Relaxed structures from a DFT study of Al on Si's site next to B on Si's site in SiO2 (P3221)

They can include metastable forms, forms that only their symmetry keeps from distorting, and reference structures, such as a clean host or a free molecule. Many lattices were held, and may come from another functional. Learned potentials proposed many of the starting structures, and made any amorphous part.

A supercell with the defect (1 Al, 1 B, 48 O and 22 Si atoms, charge -1, net moment 1 μB), relaxed in r2SCAN:
72
Lattice="0 -8.5203 -5.416 0 8.5203 -5.416 9.8384 0 -5.416" pbc="T T T"
O 8.04 0.663 -13.719
O 8.661 3.174 -13.253
O 6.235 -1.165 -13.248
Si 9.663 4.282 -12.654
Si 9.727 -4.216 -12.61
Si 7.124 0.007 -12.57
O 8.727 -3.051 -12.063
O 8.749 5.427 -11.977
O 6.164 1.11 -11.892
O 3.366 -0.715 -11.592
O 8.068 -0.61 -11.409
O 5.65 3.624 -11.405
Si 3.797 -2.088 -10.89
Si 8.661 -1.999 -10.844
Si 8.685 6.539 -10.81
Si 6.115 2.235 -10.715
O 7.697 -6.052 -10.19
O 5.254 -1.89 -10.221
O 7.608 2.481 -10.134
O 2.998 2.587 -9.991
O 7.711 -2.574 -9.663
O 2.767 -2.518 -9.725
O 7.677 6.05 -9.644
O 0.305 1.742 -9.476
O 5.155 1.752 -9.531
Si 8.668 -6.519 -8.967
Si 6.25 -2.324 -9.028
Si 1.335 -2.227 -9.042
Si 8.679 2.026 -9.013
Si 6.201 6.26 -9.024
B 3.86 1.962 -8.927
O 3.308 0.722 -8.457
O 0.797 -3.595 -8.39
O 8.199 0.631 -8.353
O 5.669 4.854 -8.443
O 5.74 -3.689 -8.336
O 6.325 -1.163 -7.905
O 1.464 -1.085 -7.915
O 3.839 2.985 -7.888
O 8.796 3.151 -7.863
O 3.832 -5.422 -7.843
Si 2.4 0.092 -7.308
Si 4.762 4.162 -7.294
Si 4.766 -4.282 -7.186
Si 7.234 -0.011 -7.231
O 3.839 -3.098 -6.604
O 6.278 1.1 -6.572
O 1.418 1.157 -6.585
O 3.817 5.276 -6.603
O 1.56 -7.377 -6.536
O 3.31 -0.571 -6.127
O 5.754 3.608 -6.136
O 0.784 3.66 -6.095
O 0.79 -4.741 -6
O 8.152 -0.613 -6.047
Si 3.766 -1.959 -5.456
Si 6.247 2.244 -5.433
Si 1.306 2.28 -5.441
Al 1.351 -6.211 -5.297
O 0.278 -1.722 -4.792
O 5.222 -1.745 -4.787
O 2.743 2.545 -4.754
O 0.306 6.79 -4.771
O 2.742 -2.452 -4.304
O 0.27 1.784 -4.304
O 5.22 1.804 -4.268
Si 1.289 -2.232 -3.639
Si 3.759 2.006 -3.619
O 0.754 -3.613 -2.992
O 3.279 0.583 -3.043
O 1.383 -1.127 -2.466
Si 2.374 -0.011 -1.828

A supercell with the defect (1 Al, 1 B, 48 O and 22 Si atoms, charge -1, net moment 1 μB), relaxed in HSE06:
72
Lattice="0 -8.5203 -5.416 0 8.5203 -5.416 9.8384 0 -5.416" pbc="T T T"
O 8.046 0.674 -13.703
O 6.246 -1.155 -13.258
O 8.672 3.181 -13.26
Si 9.672 4.281 -12.654
Si 9.728 -4.213 -12.614
Si 7.129 0.007 -12.568
O 8.733 -3.056 -12.057
O 8.76 5.415 -11.966
O 6.17 1.1 -11.882
O 3.375 -0.735 -11.61
O 8.067 -0.62 -11.414
O 5.645 3.609 -11.412
Si 3.795 -2.098 -10.888
Si 8.655 -2.005 -10.843
Si 8.681 6.532 -10.811
Si 6.106 2.227 -10.714
O 7.691 -6.058 -10.178
O 5.238 -1.89 -10.203
O 7.59 2.482 -10.123
O 2.987 2.6 -9.989
O 7.697 -2.576 -9.674
O 2.752 -2.514 -9.735
O 7.66 6.051 -9.659
O 0.296 1.737 -9.482
O 5.133 1.746 -9.547
Si 8.667 -6.517 -8.963
Si 6.247 -2.319 -9.025
Si 1.331 -2.219 -9.041
Si 8.671 2.034 -9.017
Si 6.195 6.266 -9.023
B 3.872 1.968 -8.905
O 0.802 -3.581 -8.379
O 3.304 0.739 -8.449
O 5.67 4.868 -8.432
O 5.747 -3.677 -8.322
O 8.202 0.647 -8.344
O 3.838 -5.411 -7.854
O 6.337 -1.153 -7.914
O 1.471 -1.073 -7.925
O 3.859 2.992 -7.893
O 8.802 3.164 -7.879
Si 2.405 0.094 -7.307
Si 4.775 4.156 -7.29
Si 4.77 -4.282 -7.186
Si 7.244 -0.01 -7.231
O 3.847 -3.105 -6.596
O 1.424 1.146 -6.573
O 6.29 1.09 -6.558
O 3.83 5.255 -6.582
O 1.579 -7.391 -6.531
O 3.315 -0.582 -6.139
O 8.163 -0.625 -6.061
O 0.793 3.648 -6.108
O 5.781 3.604 -6.148
O 0.784 -4.757 -6.012
Si 3.762 -1.963 -5.458
Si 6.25 2.243 -5.433
Si 1.301 2.274 -5.441
Al 1.327 -6.227 -5.312
O 0.262 -1.723 -4.782
O 5.205 -1.743 -4.774
O 0.291 6.791 -4.757
O 2.726 2.541 -4.74
O 2.726 -2.454 -4.321
O 0.251 1.787 -4.319
O 5.208 1.816 -4.283
Si 1.284 -2.227 -3.642
Si 3.757 2.013 -3.621
O 0.757 -3.603 -2.985
O 3.293 0.592 -3.037
O 1.395 -1.119 -2.48
Si 2.388 -0.015 -1.833

A supercell with the defect (1 Al, 1 B, 48 O and 22 Si atoms, charge -1, net moment 1 μB), relaxed in PBEsol:
72
Lattice="0 -8.5203 -5.416 0 8.5203 -5.416 9.8384 0 -5.416" pbc="T T T"
O 8.026 0.643 -13.741
O 6.214 -1.179 -13.227
O 8.65 3.156 -13.238
Si 9.656 4.279 -12.655
Si 9.727 -4.22 -12.598
Si 7.112 0.007 -12.569
O 8.716 -3.039 -12.08
O 8.728 5.434 -11.995
O 6.145 1.12 -11.899
O 3.35 -0.685 -11.562
O 8.066 -0.591 -11.394
O 5.656 3.649 -11.397
Si 3.801 -2.076 -10.891
Si 8.665 -1.993 -10.845
Si 8.693 6.542 -10.811
Si 6.119 2.247 -10.712
O 7.711 -6.038 -10.205
O 5.274 -1.874 -10.242
O 7.627 2.496 -10.146
O 3.016 2.577 -10.003
O 7.728 -2.585 -9.651
O 2.792 -2.542 -9.709
O 7.7 6.045 -9.625
O 0.318 1.719 -9.47
O 5.179 1.76 -9.5
Si 8.672 -6.529 -8.972
Si 6.252 -2.33 -9.03
Si 1.345 -2.243 -9.042
B 3.843 1.971 -8.96
Si 8.684 2.021 -9.008
Si 6.208 6.257 -9.024
O 3.314 0.713 -8.473
O 5.675 4.833 -8.463
O 5.729 -3.71 -8.361
O 0.799 -3.621 -8.401
O 8.194 0.61 -8.371
O 6.31 -1.179 -7.885
O 1.457 -1.097 -7.907
O 3.817 2.979 -7.883
O 3.81 -5.433 -7.827
O 8.786 3.135 -7.836
Si 2.395 0.095 -7.313
Si 4.754 4.169 -7.3
Si 4.755 -4.282 -7.188
Si 7.228 -0.015 -7.229
O 1.531 -7.351 -6.556
O 3.823 -3.083 -6.62
O 6.261 1.105 -6.582
O 1.397 1.166 -6.604
O 3.804 5.302 -6.633
O 3.31 -0.547 -6.114
O 5.733 3.617 -6.122
O 0.784 3.681 -6.077
O 0.792 -4.718 -5.969
O 8.156 -0.593 -6.031
Si 3.771 -1.949 -5.456
Si 6.247 2.244 -5.427
Si 1.31 2.285 -5.442
Al 1.38 -6.195 -5.277
O 0.295 -1.705 -4.806
O 5.243 -1.734 -4.803
O 2.765 2.549 -4.774
O 0.333 6.788 -4.792
O 2.762 -2.453 -4.285
O 0.289 1.774 -4.286
O 5.237 1.789 -4.242
Si 1.291 -2.236 -3.637
Si 3.759 1.997 -3.615
O 3.269 0.561 -3.054
O 0.751 -3.632 -3.008
O 1.36 -1.14 -2.442
Si 2.354 -0.005 -1.822

A supercell with the defect (1 Al, 1 B, 48 O and 22 Si atoms, charge -1, net moment 1 μB), relaxed in RPBE:
72
Lattice="0 -8.5203 -5.416 0 8.5203 -5.416 9.8384 0 -5.416" pbc="T T T"
O 8.031 0.62 -13.767
O 6.205 -1.187 -13.217
O 8.642 3.138 -13.22
Si 9.651 4.275 -12.65
Si 9.715 -4.219 -12.6
Si 7.115 0.009 -12.576
O 8.698 -3.033 -12.088
O 8.717 5.444 -12.008
O 6.144 1.133 -11.918
O 3.333 -0.657 -11.535
O 8.08 -0.568 -11.391
O 5.663 3.667 -11.389
Si 3.797 -2.062 -10.887
Si 8.672 -1.983 -10.847
Si 8.698 6.549 -10.812
Si 6.128 2.254 -10.716
O 5.283 -1.857 -10.251
O 7.727 -6.019 -10.215
O 7.645 2.504 -10.156
O 3.026 2.589 -10.016
O 2.805 -2.549 -9.691
O 7.739 -2.577 -9.641
O 7.717 6.034 -9.615
O 0.331 1.712 -9.468
O 5.191 1.747 -9.5
Si 8.679 -6.535 -8.975
Si 6.251 -2.329 -9.031
Si 1.344 -2.248 -9.042
B 3.847 1.961 -8.959
Si 8.688 2.011 -9.003
Si 6.215 6.251 -9.024
O 3.306 0.695 -8.484
O 5.677 4.819 -8.469
O 5.728 -3.725 -8.379
O 0.785 -3.638 -8.422
O 8.192 0.587 -8.384
O 6.288 -1.186 -7.868
O 1.436 -1.109 -7.887
O 3.805 2.975 -7.873
O 3.799 -5.445 -7.811
O 8.767 3.119 -7.815
Si 2.384 0.092 -7.31
Si 4.744 4.176 -7.295
Si 4.752 -4.282 -7.191
Si 7.219 -0.013 -7.227
O 1.493 -7.343 -6.588
O 3.813 -3.076 -6.635
O 6.252 1.124 -6.594
O 1.38 1.173 -6.609
O 3.786 5.323 -6.646
O 3.307 -0.534 -6.099
O 5.722 3.64 -6.099
O 0.783 3.697 -6.057
O 0.797 -4.695 -5.968
O 8.152 -0.575 -6.016
Si 3.776 -1.947 -5.456
Si 1.315 2.289 -5.435
Si 6.251 2.257 -5.424
Al 1.374 -6.192 -5.294
O 0.314 -1.703 -4.819
O 5.259 -1.728 -4.813
O 2.784 2.555 -4.784
O 0.349 6.802 -4.807
O 2.78 -2.472 -4.272
O 0.309 1.766 -4.263
O 5.256 1.778 -4.227
Si 1.297 -2.251 -3.638
Si 3.766 1.987 -3.612
O 3.269 0.543 -3.062
O 0.753 -3.658 -3.018
O 1.349 -1.158 -2.432
Si 2.338 -0.004 -1.823
